Relaxed structures from a DFT study of these cases:
- a 2-atom Cu cluster on bare ZrN(100)
- a single Cu adatom on bare ZrN(100)
- a 3-atom Cu cluster on bare ZrN(100)
- a 4-atom Cu cluster on bare ZrN(100)
- a 5-atom Cu cluster on bare ZrN(100)
- a 6-atom Cu cluster on bare ZrN(100)

They can include metastable forms and reference structures, such as a clean host or a free molecule. Learned potentials proposed many of the starting structures, and made any amorphous part.

A slab (Cu4N52Zr52), relaxed in PBEsol with the first 52 atoms held:
108
Lattice="11.6696 0 0 0 11.6696 0 0 0 25.4" pbc="T T F"
N 0 0 2
Zr 2.244 0.449 2
N 4.488 0.898 2
Zr 6.732 1.346 2
N 8.977 1.795 2
Zr 11.221 2.244 2
N 1.795 2.693 2
Zr 4.04 3.142 2
N 6.284 3.591 2
Zr 8.528 4.04 2
N 10.772 4.488 2
Zr 1.346 4.937 2
N 3.591 5.386 2
Zr 5.835 5.835 2
N 8.079 6.284 2
Zr 10.323 6.732 2
N 0.898 7.181 2
Zr 3.142 7.63 2
N 5.386 8.079 2
Zr 7.63 8.528 2
N 9.874 8.977 2
Zr 0.449 9.425 2
N 2.693 9.874 2
Zr 4.937 10.323 2
N 7.181 10.772 2
Zr 9.425 11.221 2
Zr 0 0 4.289
N 2.244 0.449 4.289
Zr 4.488 0.898 4.289
N 6.732 1.346 4.289
Zr 8.977 1.795 4.289
N 11.221 2.244 4.289
Zr 1.795 2.693 4.289
N 4.04 3.142 4.289
Zr 6.284 3.591 4.289
N 8.528 4.04 4.289
Zr 10.772 4.488 4.289
N 1.346 4.937 4.289
Zr 3.591 5.386 4.289
N 5.835 5.835 4.289
Zr 8.079 6.284 4.289
N 10.323 6.732 4.289
Zr 0.898 7.181 4.289
N 3.142 7.63 4.289
Zr 5.386 8.079 4.289
N 7.63 8.528 4.289
Zr 9.874 8.977 4.289
N 0.449 9.425 4.289
Zr 2.693 9.874 4.289
N 4.937 10.323 4.289
Zr 7.181 10.772 4.289
N 9.425 11.221 4.289
Zr 10.324 6.733 6.549
N -0.001 0.001 6.628
Zr 2.23 0.446 6.552
N 4.491 0.898 6.581
Zr 6.751 1.345 6.553
N 8.978 1.794 6.628
Zr 11.211 2.226 6.553
N 1.789 2.689 6.596
Zr 4.041 3.142 6.556
N 6.287 3.585 6.591
Zr 8.532 4.025 6.554
N 10.774 4.481 6.588
Zr 1.348 4.934 6.558
N 3.59 5.383 6.578
Zr 5.833 5.832 6.555
N 8.079 6.283 6.578
N 0.895 7.187 6.581
Zr 3.142 7.627 6.557
N 5.391 8.079 6.58
Zr 7.635 8.536 6.555
N 9.873 8.982 6.624
Zr 0.44 9.437 6.557
N 2.688 9.873 6.584
Zr 4.936 10.322 6.552
N 7.186 10.775 6.627
Zr 9.433 11.232 6.568
Zr 4.471 0.901 8.728
Zr 6.275 3.592 8.747
Zr 10.778 4.505 8.741
Zr 3.59 5.383 8.735
Zr 8.073 6.269 8.727
Zr 0.911 7.173 8.732
Zr 5.381 8.066 8.731
Zr 2.708 9.866 8.738
N 9.43 11.224 8.719
N 6.712 1.347 8.812
N 11.228 2.276 8.783
Zr 1.8 2.702 8.752
N 7.618 8.513 8.833
Zr 9.883 8.918 8.802
N 0.461 9.414 8.83
Zr 7.124 10.767 8.803
Zr 0.067 0.01 8.879
N 2.254 0.449 8.864
Zr 8.975 1.865 8.884
N 4.042 3.141 8.881
N 8.526 4.049 8.864
N 1.351 4.932 8.884
N 5.833 5.834 8.88
N 10.325 6.737 8.884
N 3.14 7.623 8.882
N 4.942 10.322 8.885
Cu 9.348 11.077 10.55
Cu 11.158 0.503 11.54
Cu 8.895 1.438 11.613
Cu 9.366 10.961 12.763

A slab (Cu5N52Zr52), relaxed in r2SCAN+rVV10 with the first 52 atoms held:
109
Lattice="11.6696 0 0 0 11.6696 0 0 0 25.4" pbc="T T F"
N 0 0 2
Zr 2.244 0.449 2
N 4.488 0.898 2
Zr 6.732 1.346 2
N 8.977 1.795 2
Zr 11.221 2.244 2
N 1.795 2.693 2
Zr 4.04 3.142 2
N 6.284 3.591 2
Zr 8.528 4.04 2
N 10.772 4.488 2
Zr 1.346 4.937 2
N 3.591 5.386 2
Zr 5.835 5.835 2
N 8.079 6.284 2
Zr 10.323 6.732 2
N 0.898 7.181 2
Zr 3.142 7.63 2
N 5.386 8.079 2
Zr 7.63 8.528 2
N 9.874 8.977 2
Zr 0.449 9.425 2
N 2.693 9.874 2
Zr 4.937 10.323 2
N 7.181 10.772 2
Zr 9.425 11.221 2
Zr 0 0 4.289
N 2.244 0.449 4.289
Zr 4.488 0.898 4.289
N 6.732 1.346 4.289
Zr 8.977 1.795 4.289
N 11.221 2.244 4.289
Zr 1.795 2.693 4.289
N 4.04 3.142 4.289
Zr 6.284 3.591 4.289
N 8.528 4.04 4.289
Zr 10.772 4.488 4.289
N 1.346 4.937 4.289
Zr 3.591 5.386 4.289
N 5.835 5.835 4.289
Zr 8.079 6.284 4.289
N 10.323 6.732 4.289
Zr 0.898 7.181 4.289
N 3.142 7.63 4.289
Zr 5.386 8.079 4.289
N 7.63 8.528 4.289
Zr 9.874 8.977 4.289
N 0.449 9.425 4.289
Zr 2.693 9.874 4.289
N 4.937 10.323 4.289
Zr 7.181 10.772 4.289
N 9.425 11.221 4.289
N 0.002 -0.001 6.644
Zr 2.249 0.447 6.594
Zr 6.722 1.345 6.575
N 8.971 1.795 6.608
Zr 11.223 2.246 6.578
N 1.798 2.691 6.638
Zr 4.041 3.137 6.57
N 6.282 3.594 6.609
Zr 8.528 4.045 6.577
N 10.774 4.49 6.607
Zr 1.347 4.938 6.576
N 3.595 5.387 6.621
Zr 5.838 5.845 6.576
N 8.076 6.291 6.616
Zr 10.318 6.734 6.575
N 0.899 7.183 6.634
Zr 3.151 7.63 6.558
N 5.387 8.084 6.642
Zr 7.621 8.527 6.574
N 9.874 8.981 6.642
Zr 0.448 9.432 6.588
N 2.694 9.869 6.616
Zr 4.937 10.328 6.582
N 7.178 10.773 6.649
Zr 9.428 11.225 6.57
N 4.487 0.894 6.653
N 2.225 0.502 8.828
Zr 8.964 1.81 8.772
Zr 1.789 2.733 8.81
Zr 6.292 3.604 8.773
Zr 10.764 4.49 8.777
Zr 3.599 5.39 8.788
Zr 8.082 6.281 8.785
Zr 0.9 7.151 8.823
N 3.145 7.597 8.807
Zr 9.854 8.976 8.815
N 0.412 9.398 8.809
Zr 2.709 9.782 8.839
N 4.959 10.294 8.771
Zr 7.201 10.781 8.835
Zr 11.637 0.045 8.858
Zr 4.502 0.945 8.891
N 6.739 1.367 8.878
N 11.217 2.256 8.907
N 4.046 3.147 8.898
N 8.527 4.049 8.916
N 1.346 4.944 8.921
N 5.844 5.823 8.893
N 10.315 6.732 8.9
Zr 5.399 8.053 8.907
N 7.647 8.53 8.877
N 9.408 11.232 8.892
Cu 0.751 9.719 10.718
Cu 4.718 10.552 10.713
Cu 2.432 11.639 10.736
Cu 4.986 8.417 11.647
Cu 2.854 9.541 11.74

A slab (Cu5N52Zr52), relaxed in r2SCAN+rVV10 with the first 52 atoms held:
109
Lattice="11.6696 0 0 0 11.6696 0 0 0 25.4" pbc="T T F"
N 0 0 2
Zr 2.244 0.449 2
N 4.488 0.898 2
Zr 6.732 1.346 2
N 8.977 1.795 2
Zr 11.221 2.244 2
N 1.795 2.693 2
Zr 4.04 3.142 2
N 6.284 3.591 2
Zr 8.528 4.04 2
N 10.772 4.488 2
Zr 1.346 4.937 2
N 3.591 5.386 2
Zr 5.835 5.835 2
N 8.079 6.284 2
Zr 10.323 6.732 2
N 0.898 7.181 2
Zr 3.142 7.63 2
N 5.386 8.079 2
Zr 7.63 8.528 2
N 9.874 8.977 2
Zr 0.449 9.425 2
N 2.693 9.874 2
Zr 4.937 10.323 2
N 7.181 10.772 2
Zr 9.425 11.221 2
Zr 0 0 4.289
N 2.244 0.449 4.289
Zr 4.488 0.898 4.289
N 6.732 1.346 4.289
Zr 8.977 1.795 4.289
N 11.221 2.244 4.289
Zr 1.795 2.693 4.289
N 4.04 3.142 4.289
Zr 6.284 3.591 4.289
N 8.528 4.04 4.289
Zr 10.772 4.488 4.289
N 1.346 4.937 4.289
Zr 3.591 5.386 4.289
N 5.835 5.835 4.289
Zr 8.079 6.284 4.289
N 10.323 6.732 4.289
Zr 0.898 7.181 4.289
N 3.142 7.63 4.289
Zr 5.386 8.079 4.289
N 7.63 8.528 4.289
Zr 9.874 8.977 4.289
N 0.449 9.425 4.289
Zr 2.693 9.874 4.289
N 4.937 10.323 4.289
Zr 7.181 10.772 4.289
N 9.425 11.221 4.289
Zr 2.243 0.452 6.566
N 4.491 0.899 6.637
Zr 6.738 1.341 6.592
Zr 11.207 2.241 6.573
N 1.789 2.693 6.609
Zr 4.047 3.138 6.578
Zr 8.526 4.027 6.571
N 10.766 4.484 6.611
Zr 1.345 4.941 6.581
N 3.592 5.382 6.605
Zr 5.834 5.829 6.574
N 8.08 6.281 6.614
Zr 10.328 6.736 6.578
N 0.898 7.188 6.605
Zr 3.14 7.628 6.576
N 5.386 8.08 6.633
Zr 7.633 8.533 6.565
Zr 0.442 9.429 6.574
N 2.695 9.879 6.637
Zr 4.945 10.337 6.61
N 7.185 10.767 6.627
Zr 9.421 11.224 6.586
N 11.663 0.001 6.652
N 8.978 1.796 6.652
N 6.287 3.583 6.659
N 9.875 8.982 6.656
N 6.745 1.35 8.757
Zr 1.779 2.713 8.776
Zr 10.78 4.505 8.782
Zr 3.58 5.379 8.78
Zr 8.085 6.283 8.781
Zr 0.902 7.175 8.781
Zr 5.388 8.038 8.811
N 7.637 8.492 8.835
Zr 2.669 9.868 8.809
N 9.419 11.241 8.751
Zr 0.025 0.013 8.853
N 2.226 0.461 8.904
Zr 4.425 0.954 8.865
Zr 8.988 1.841 8.94
N 11.227 2.266 8.87
N 4.026 3.157 8.889
Zr 6.279 3.622 8.866
N 8.533 4.048 8.872
N 1.346 4.944 8.935
N 5.836 5.829 8.935
N 10.325 6.734 8.934
N 3.135 7.632 8.915
Zr 9.892 8.938 8.874
N 0.466 9.416 8.878
N 4.899 10.276 8.875
Zr 7.219 10.696 8.88
Cu 6.573 1.208 10.698
Cu 5.277 10.773 10.747
Cu 9.445 11.147 10.68
Cu 8.668 1.424 11.745
Cu 7.403 10.958 11.787

A slab (Cu5N52Zr52), relaxed in r2SCAN+rVV10 with the first 52 atoms held:
109
Lattice="11.6696 0 0 0 11.6696 0 0 0 25.4" pbc="T T F"
N 0 0 2
Zr 2.244 0.449 2
N 4.488 0.898 2
Zr 6.732 1.346 2
N 8.977 1.795 2
Zr 11.221 2.244 2
N 1.795 2.693 2
Zr 4.04 3.142 2
N 6.284 3.591 2
Zr 8.528 4.04 2
N 10.772 4.488 2
Zr 1.346 4.937 2
N 3.591 5.386 2
Zr 5.835 5.835 2
N 8.079 6.284 2
Zr 10.323 6.732 2
N 0.898 7.181 2
Zr 3.142 7.63 2
N 5.386 8.079 2
Zr 7.63 8.528 2
N 9.874 8.977 2
Zr 0.449 9.425 2
N 2.693 9.874 2
Zr 4.937 10.323 2
N 7.181 10.772 2
Zr 9.425 11.221 2
Zr 0 0 4.289
N 2.244 0.449 4.289
Zr 4.488 0.898 4.289
N 6.732 1.346 4.289
Zr 8.977 1.795 4.289
N 11.221 2.244 4.289
Zr 1.795 2.693 4.289
N 4.04 3.142 4.289
Zr 6.284 3.591 4.289
N 8.528 4.04 4.289
Zr 10.772 4.488 4.289
N 1.346 4.937 4.289
Zr 3.591 5.386 4.289
N 5.835 5.835 4.289
Zr 8.079 6.284 4.289
N 10.323 6.732 4.289
Zr 0.898 7.181 4.289
N 3.142 7.63 4.289
Zr 5.386 8.079 4.289
N 7.63 8.528 4.289
Zr 9.874 8.977 4.289
N 0.449 9.425 4.289
Zr 2.693 9.874 4.289
N 4.937 10.323 4.289
Zr 7.181 10.772 4.289
N 9.425 11.221 4.289
N 0 0.001 6.645
Zr 2.238 0.448 6.577
N 4.488 0.898 6.607
Zr 6.738 1.347 6.577
N 8.977 1.795 6.644
Zr 11.223 2.246 6.571
Zr 4.038 3.148 6.577
Zr 8.527 4.042 6.579
N 10.772 4.485 6.608
Zr 1.344 4.936 6.579
N 3.591 5.386 6.644
Zr 5.837 5.832 6.571
N 8.076 6.284 6.608
Zr 10.323 6.732 6.588
N 0.901 7.181 6.608
Zr 3.14 7.633 6.571
N 5.385 8.079 6.645
Zr 7.633 8.529 6.579
N 9.875 8.98 6.608
Zr 0.45 9.423 6.579
Zr 4.938 10.317 6.577
Zr 9.423 11.219 6.571
N 1.795 2.694 6.655
N 6.285 3.591 6.655
N 2.692 9.873 6.655
N 7.182 10.771 6.655
N 2.205 0.44 8.781
Zr 4.488 0.898 8.81
N 6.771 1.356 8.781
Zr 9.002 1.808 8.825
N 4.03 3.181 8.782
Zr 10.765 4.505 8.784
Zr 3.578 5.411 8.825
Zr 8.096 6.291 8.784
Zr 0.881 7.174 8.783
Zr 5.399 8.054 8.825
Zr 9.881 8.96 8.784
N 4.946 10.284 8.781
Zr 11.644 11.656 8.825
N 11.217 2.247 8.907
Zr 1.764 2.713 8.889
Zr 6.304 3.622 8.889
N 8.53 4.043 8.91
N 1.343 4.939 8.91
N 5.838 5.838 8.907
N 10.323 6.732 8.943
N 3.139 7.626 8.907
N 7.634 8.525 8.91
N 0.447 9.422 8.91
Zr 2.673 9.843 8.889
Zr 7.213 10.752 8.889
N 9.429 11.218 8.907
Cu 2.626 0.523 10.722
Cu 6.35 1.272 10.723
Cu 4.114 2.759 10.722
Cu 4.863 10.705 10.722
Cu 4.488 0.897 12.054

A slab (Cu5N52Zr52), relaxed in RPBE with the first 52 atoms held:
109
Lattice="11.6696 0 0 0 11.6696 0 0 0 25.4" pbc="T T F"
N 0 0 2
Zr 2.244 0.449 2
N 4.488 0.898 2
Zr 6.732 1.346 2
N 8.977 1.795 2
Zr 11.221 2.244 2
N 1.795 2.693 2
Zr 4.04 3.142 2
N 6.284 3.591 2
Zr 8.528 4.04 2
N 10.772 4.488 2
Zr 1.346 4.937 2
N 3.591 5.386 2
Zr 5.835 5.835 2
N 8.079 6.284 2
Zr 10.323 6.732 2
N 0.898 7.181 2
Zr 3.142 7.63 2
N 5.386 8.079 2
Zr 7.63 8.528 2
N 9.874 8.977 2
Zr 0.449 9.425 2
N 2.693 9.874 2
Zr 4.937 10.323 2
N 7.181 10.772 2
Zr 9.425 11.221 2
Zr 0 0 4.289
N 2.244 0.449 4.289
Zr 4.488 0.898 4.289
N 6.732 1.346 4.289
Zr 8.977 1.795 4.289
N 11.221 2.244 4.289
Zr 1.795 2.693 4.289
N 4.04 3.142 4.289
Zr 6.284 3.591 4.289
N 8.528 4.04 4.289
Zr 10.772 4.488 4.289
N 1.346 4.937 4.289
Zr 3.591 5.386 4.289
N 5.835 5.835 4.289
Zr 8.079 6.284 4.289
N 10.323 6.732 4.289
Zr 0.898 7.181 4.289
N 3.142 7.63 4.289
Zr 5.386 8.079 4.289
N 7.63 8.528 4.289
Zr 9.874 8.977 4.289
N 0.449 9.425 4.289
Zr 2.693 9.874 4.289
N 4.937 10.323 4.289
Zr 7.181 10.772 4.289
N 9.425 11.221 4.289
Zr 2.244 0.452 6.605
Zr 6.738 1.341 6.637
Zr 11.207 2.241 6.614
N 1.79 2.693 6.634
Zr 4.046 3.137 6.619
Zr 8.526 4.027 6.613
N 10.767 4.485 6.636
Zr 1.345 4.94 6.618
N 3.592 5.382 6.633
Zr 5.834 5.83 6.613
N 8.08 6.282 6.638
Zr 10.326 6.735 6.616
N 0.898 7.187 6.634
Zr 3.139 7.628 6.614
Zr 7.633 8.534 6.609
Zr 0.443 9.428 6.616
Zr 9.418 11.224 6.631
N 11.662 0.001 6.676
N 4.492 0.898 6.669
N 8.976 1.794 6.682
N 6.287 3.583 6.685
N 5.386 8.081 6.656
N 9.874 8.983 6.681
N 2.695 9.878 6.662
Zr 4.946 10.335 6.651
N 7.184 10.77 6.668
N 6.746 1.347 8.845
Zr 1.78 2.712 8.828
Zr 10.78 4.506 8.835
Zr 3.579 5.379 8.834
Zr 8.085 6.283 8.832
Zr 0.902 7.174 8.835
N 9.418 11.238 8.843
Zr 0.03 0.014 8.897
Zr 4.429 0.95 8.92
Zr 6.278 3.627 8.914
Zr 5.385 8.036 8.857
N 7.635 8.497 8.926
Zr 9.894 8.935 8.919
Zr 2.668 9.865 8.859
N 2.229 0.461 8.987
Zr 8.989 1.844 8.995
N 11.229 2.265 8.954
N 4.025 3.156 8.971
N 8.533 4.051 8.958
N 1.346 4.943 9.008
N 5.835 5.83 9.015
N 10.325 6.732 9.012
N 3.134 7.629 8.992
N 0.464 9.416 8.966
N 4.904 10.279 8.961
Zr 7.212 10.702 8.951
Cu 9.477 11.144 10.831
Cu 6.576 1.253 10.854
Cu 5.246 10.774 10.913
Cu 8.726 1.506 11.93
Cu 7.408 10.946 11.999

A slab (Cu5N52Zr52), relaxed in PBEsol with the first 52 atoms held:
109
Lattice="11.6696 0 0 0 11.6696 0 0 0 25.4" pbc="T T F"
N 0 0 2
Zr 2.244 0.449 2
N 4.488 0.898 2
Zr 6.732 1.346 2
N 8.977 1.795 2
Zr 11.221 2.244 2
N 1.795 2.693 2
Zr 4.04 3.142 2
N 6.284 3.591 2
Zr 8.528 4.04 2
N 10.772 4.488 2
Zr 1.346 4.937 2
N 3.591 5.386 2
Zr 5.835 5.835 2
N 8.079 6.284 2
Zr 10.323 6.732 2
N 0.898 7.181 2
Zr 3.142 7.63 2
N 5.386 8.079 2
Zr 7.63 8.528 2
N 9.874 8.977 2
Zr 0.449 9.425 2
N 2.693 9.874 2
Zr 4.937 10.323 2
N 7.181 10.772 2
Zr 9.425 11.221 2
Zr 0 0 4.289
N 2.244 0.449 4.289
Zr 4.488 0.898 4.289
N 6.732 1.346 4.289
Zr 8.977 1.795 4.289
N 11.221 2.244 4.289
Zr 1.795 2.693 4.289
N 4.04 3.142 4.289
Zr 6.284 3.591 4.289
N 8.528 4.04 4.289
Zr 10.772 4.488 4.289
N 1.346 4.937 4.289
Zr 3.591 5.386 4.289
N 5.835 5.835 4.289
Zr 8.079 6.284 4.289
N 10.323 6.732 4.289
Zr 0.898 7.181 4.289
N 3.142 7.63 4.289
Zr 5.386 8.079 4.289
N 7.63 8.528 4.289
Zr 9.874 8.977 4.289
N 0.449 9.425 4.289
Zr 2.693 9.874 4.289
N 4.937 10.323 4.289
Zr 7.181 10.772 4.289
N 9.425 11.221 4.289
Zr 2.244 0.453 6.543
Zr 5.834 5.83 6.549
Zr 7.633 8.532 6.546
N 11.664 0.001 6.614
N 4.49 0.9 6.604
Zr 6.738 1.341 6.571
N 8.977 1.795 6.617
Zr 11.207 2.241 6.553
N 1.789 2.694 6.579
Zr 4.047 3.139 6.556
N 6.287 3.585 6.622
Zr 8.526 4.027 6.551
N 10.767 4.484 6.582
Zr 1.346 4.941 6.555
N 3.592 5.383 6.577
N 8.08 6.281 6.583
Zr 10.328 6.733 6.552
N 0.897 7.187 6.578
Zr 3.139 7.628 6.552
N 5.385 8.08 6.6
N 9.875 8.98 6.618
Zr 0.442 9.428 6.554
N 2.695 9.879 6.604
Zr 4.946 10.337 6.588
N 7.185 10.768 6.596
Zr 9.421 11.223 6.564
N 6.744 1.355 8.731
Zr 1.779 2.713 8.728
Zr 10.78 4.504 8.736
Zr 3.579 5.379 8.732
Zr 8.085 6.283 8.732
Zr 0.901 7.175 8.734
N 9.428 11.236 8.727
Zr 0.028 0.015 8.79
Zr 4.424 0.955 8.805
N 11.232 2.267 8.845
Zr 6.278 3.625 8.804
N 8.533 4.051 8.848
Zr 5.388 8.037 8.756
N 7.636 8.49 8.817
Zr 9.891 8.934 8.808
Zr 2.666 9.867 8.756
N 4.895 10.273 8.847
Zr 7.222 10.696 8.823
N 2.228 0.461 8.868
Zr 8.99 1.843 8.874
N 4.025 3.159 8.858
N 1.346 4.944 8.884
N 5.834 5.83 8.888
N 10.325 6.731 8.886
N 3.134 7.63 8.872
N 0.464 9.416 8.856
Cu 6.572 1.215 10.642
Cu 9.441 11.151 10.627
Cu 5.284 10.781 10.687
Cu 8.67 1.435 11.687
Cu 7.4 10.973 11.736

A slab (Cu5N52Zr52), relaxed in RPBE with the first 52 atoms held:
109
Lattice="11.6696 0 0 0 11.6696 0 0 0 25.4" pbc="T T F"
N 0 0 2
Zr 2.244 0.449 2
N 4.488 0.898 2
Zr 6.732 1.346 2
N 8.977 1.795 2
Zr 11.221 2.244 2
N 1.795 2.693 2
Zr 4.04 3.142 2
N 6.284 3.591 2
Zr 8.528 4.04 2
N 10.772 4.488 2
Zr 1.346 4.937 2
N 3.591 5.386 2
Zr 5.835 5.835 2
N 8.079 6.284 2
Zr 10.323 6.732 2
N 0.898 7.181 2
Zr 3.142 7.63 2
N 5.386 8.079 2
Zr 7.63 8.528 2
N 9.874 8.977 2
Zr 0.449 9.425 2
N 2.693 9.874 2
Zr 4.937 10.323 2
N 7.181 10.772 2
Zr 9.425 11.221 2
Zr 0 0 4.289
N 2.244 0.449 4.289
Zr 4.488 0.898 4.289
N 6.732 1.346 4.289
Zr 8.977 1.795 4.289
N 11.221 2.244 4.289
Zr 1.795 2.693 4.289
N 4.04 3.142 4.289
Zr 6.284 3.591 4.289
N 8.528 4.04 4.289
Zr 10.772 4.488 4.289
N 1.346 4.937 4.289
Zr 3.591 5.386 4.289
N 5.835 5.835 4.289
Zr 8.079 6.284 4.289
N 10.323 6.732 4.289
Zr 0.898 7.181 4.289
N 3.142 7.63 4.289
Zr 5.386 8.079 4.289
N 7.63 8.528 4.289
Zr 9.874 8.977 4.289
N 0.449 9.425 4.289
Zr 2.693 9.874 4.289
N 4.937 10.323 4.289
Zr 7.181 10.772 4.289
N 9.425 11.221 4.289
Zr 2.239 0.448 6.615
N 4.488 0.898 6.644
Zr 6.737 1.348 6.616
Zr 11.223 2.246 6.614
Zr 4.039 3.147 6.616
Zr 8.527 4.043 6.621
N 10.771 4.486 6.636
Zr 1.344 4.936 6.621
Zr 5.837 5.833 6.614
N 8.077 6.284 6.636
Zr 10.323 6.732 6.628
N 0.9 7.181 6.636
Zr 3.14 7.632 6.614
Zr 7.633 8.528 6.621
N 9.875 8.979 6.636
Zr 0.45 9.422 6.621
Zr 4.938 10.318 6.615
Zr 9.424 11.219 6.614
N 0.001 0.001 6.669
N 8.975 1.795 6.669
N 1.796 2.693 6.68
N 6.284 3.591 6.68
N 3.591 5.385 6.669
N 5.386 8.08 6.669
N 2.693 9.874 6.68
N 7.181 10.772 6.68
Zr 10.766 4.503 8.839
Zr 8.093 6.29 8.839
Zr 0.884 7.175 8.839
Zr 9.88 8.963 8.839
N 2.217 0.443 8.863
Zr 4.488 0.897 8.871
N 6.76 1.353 8.864
Zr 9.001 1.807 8.876
Zr 1.764 2.713 8.935
N 4.033 3.169 8.864
Zr 6.304 3.622 8.935
Zr 3.579 5.411 8.877
Zr 5.397 8.054 8.877
Zr 2.673 9.843 8.935
N 4.944 10.296 8.863
Zr 7.213 10.752 8.935
Zr 11.645 11.658 8.877
N 11.216 2.248 8.993
N 8.532 4.045 8.991
N 1.342 4.941 8.991
N 5.838 5.84 8.993
N 10.323 6.733 9.019
N 3.138 7.626 8.993
N 7.635 8.524 8.991
N 0.445 9.421 8.991
N 9.43 11.217 8.993
Cu 2.592 0.517 10.89
Cu 6.384 1.282 10.89
Cu 4.106 2.795 10.89
Cu 4.869 10.672 10.891
Cu 4.488 0.899 12.28

A slab (Cu5N52Zr52), relaxed in PBEsol with the first 52 atoms held:
109
Lattice="11.6696 0 0 0 11.6696 0 0 0 25.4" pbc="T T F"
N 0 0 2
Zr 2.244 0.449 2
N 4.488 0.898 2
Zr 6.732 1.346 2
N 8.977 1.795 2
Zr 11.221 2.244 2
N 1.795 2.693 2
Zr 4.04 3.142 2
N 6.284 3.591 2
Zr 8.528 4.04 2
N 10.772 4.488 2
Zr 1.346 4.937 2
N 3.591 5.386 2
Zr 5.835 5.835 2
N 8.079 6.284 2
Zr 10.323 6.732 2
N 0.898 7.181 2
Zr 3.142 7.63 2
N 5.386 8.079 2
Zr 7.63 8.528 2
N 9.874 8.977 2
Zr 0.449 9.425 2
N 2.693 9.874 2
Zr 4.937 10.323 2
N 7.181 10.772 2
Zr 9.425 11.221 2
Zr 0 0 4.289
N 2.244 0.449 4.289
Zr 4.488 0.898 4.289
N 6.732 1.346 4.289
Zr 8.977 1.795 4.289
N 11.221 2.244 4.289
Zr 1.795 2.693 4.289
N 4.04 3.142 4.289
Zr 6.284 3.591 4.289
N 8.528 4.04 4.289
Zr 10.772 4.488 4.289
N 1.346 4.937 4.289
Zr 3.591 5.386 4.289
N 5.835 5.835 4.289
Zr 8.079 6.284 4.289
N 10.323 6.732 4.289
Zr 0.898 7.181 4.289
N 3.142 7.63 4.289
Zr 5.386 8.079 4.289
N 7.63 8.528 4.289
Zr 9.874 8.977 4.289
N 0.449 9.425 4.289
Zr 2.693 9.874 4.289
N 4.937 10.323 4.289
Zr 7.181 10.772 4.289
N 9.425 11.221 4.289
N 0 0 6.608
Zr 2.237 0.448 6.555
N 4.488 0.898 6.569
Zr 6.74 1.348 6.555
N 8.977 1.795 6.608
Zr 11.222 2.247 6.55
N 1.794 2.695 6.618
Zr 4.038 3.149 6.555
N 6.286 3.592 6.618
Zr 8.529 4.043 6.556
N 10.772 4.487 6.579
Zr 1.343 4.938 6.556
N 3.591 5.386 6.608
Zr 5.838 5.833 6.55
N 8.078 6.284 6.579
Zr 10.323 6.732 6.56
N 0.899 7.181 6.579
Zr 3.139 7.632 6.55
N 5.386 8.079 6.608
Zr 7.634 8.527 6.557
N 9.874 8.978 6.579
Zr 0.448 9.422 6.556
N 2.691 9.873 6.618
Zr 4.938 10.316 6.556
N 7.182 10.77 6.618
Zr 9.424 11.218 6.55
Zr 4.488 0.898 8.742
Zr 10.766 4.503 8.736
Zr 8.094 6.29 8.736
Zr 0.883 7.175 8.736
Zr 9.88 8.962 8.736
N 2.202 0.44 8.761
N 6.775 1.356 8.761
Zr 9.004 1.808 8.768
Zr 1.762 2.715 8.819
N 4.03 3.184 8.761
Zr 6.306 3.624 8.819
Zr 3.578 5.413 8.769
Zr 5.398 8.052 8.768
Zr 2.671 9.841 8.819
N 4.946 10.281 8.761
Zr 7.215 10.749 8.819
Zr 11.643 11.657 8.768
N 11.217 2.249 8.871
N 8.533 4.045 8.872
N 1.341 4.942 8.872
N 5.839 5.839 8.871
N 10.323 6.732 8.892
N 3.137 7.626 8.871
N 7.635 8.523 8.872
N 0.444 9.42 8.872
N 9.429 11.216 8.871
Cu 2.64 0.525 10.67
Cu 6.337 1.27 10.67
Cu 4.116 2.747 10.67
Cu 4.86 10.719 10.67
Cu 4.488 0.898 12.019
